Relaxed structures: Al0.125Ga0.875As0.8125P0.1875/In0.1875Ga0.8125As on GaAs(001)

Each layer is strained to the substrate's lattice, and an alloy is one quasirandom cell.

A superlattice of the two layers (Al4As43Ga40In4P5), relaxed in r2SCAN:
96
Lattice="7.9917 0 0 0 7.9917 0 0 0 34.1665" pbc="T T T"
Ga 3.998 3.997 0.682
Ga 7.99 4.008 0.663
Al 0.047 7.976 0.692
Ga 3.948 7.989 0.67
As 5.985 7.98 2.05
As 1.999 4.003 2.075
As 5.993 4.002 2.094
P 2.008 7.98 2.056
Ga 2.001 1.948 3.418
Al 5.99 1.976 3.466
Ga 2.043 6.039 3.455
Ga 5.945 6.01 3.504
As 0.014 1.976 4.849
As 0.014 6.011 4.849
As 3.981 1.981 4.852
P 3.978 6.011 4.853
Ga 0.01 3.997 6.235
Ga 3.983 4.041 6.202
Ga 3.949 7.947 6.25
Ga 0.049 7.988 6.285
As 2.005 4.003 7.638
As 5.985 4.003 7.634
P 2.004 7.983 7.632
As 5.99 7.984 7.63
Ga 2.003 1.948 8.996
Ga 5.99 1.986 9.043
Ga 1.996 6.042 9.005
Ga 5.997 6.005 9.053
As 0.016 1.975 10.448
As 3.98 1.971 10.435
As 0.018 6.016 10.447
As 3.979 6.021 10.434
Ga 0.013 4.004 11.834
Ga 3.983 3.997 11.794
Al 0.046 7.983 11.904
Ga 3.951 7.99 11.894
As 2.023 4.002 13.234
As 5.968 4.001 13.213
P 2.004 7.983 13.275
As 5.991 7.985 13.271
Ga 2.014 1.971 14.612
Al 5.978 2.017 14.64
Ga 2.054 6.018 14.645
Ga 5.935 5.974 14.673
As 0.005 2.085 16.002
As 0.006 5.914 16
As 3.99 1.994 16.059
P 3.987 5.999 16.051
Ga 3.983 4.045 17.426
Ga 3.994 7.944 17.438
In 7.989 0.001 17.533
Ga 0.013 4.003 17.505
As 2.035 4.01 18.909
As 5.957 4.008 18.887
As 2.128 7.983 18.989
As 5.86 7.984 18.989
Ga 5.922 2.022 20.344
Ga 2.068 2.017 20.35
Ga 2.057 5.98 20.372
Ga 5.934 5.975 20.364
As 7.99 2.001 21.639
As 7.989 5.993 21.666
As 3.997 2.013 21.876
As 3.997 5.981 21.882
Ga 3.997 0.002 23.313
In 7.991 0.009 23.288
In 0 3.99 23.292
Ga 3.996 3.996 23.31
As 2.086 0.002 24.838
As 5.905 0.002 24.838
As 2.1 3.994 24.817
As 5.891 3.994 24.817
Ga 2.054 2.012 26.242
Ga 5.939 2.011 26.24
Ga 2.053 5.98 26.239
Ga 5.94 5.981 26.237
As 7.991 2.087 27.569
As 7.991 5.905 27.569
As 3.998 1.996 27.735
As 3.998 5.995 27.735
In 0.002 0 29.097
Ga 7.987 3.995 29.089
Ga 3.996 0.001 29.16
Ga 4.001 3.994 29.152
As 1.983 3.993 30.542
As 2.074 0.001 30.641
As 5.921 0.001 30.639
As 6.009 3.994 30.563
Ga 2.002 2.023 32.007
Ga 5.99 2.009 32.021
Ga 2.008 5.967 31.997
Ga 5.986 5.982 32.013
As 0.008 1.991 33.436
As 3.989 2.014 33.433
As 0.01 5.999 33.411
As 3.989 5.975 33.429
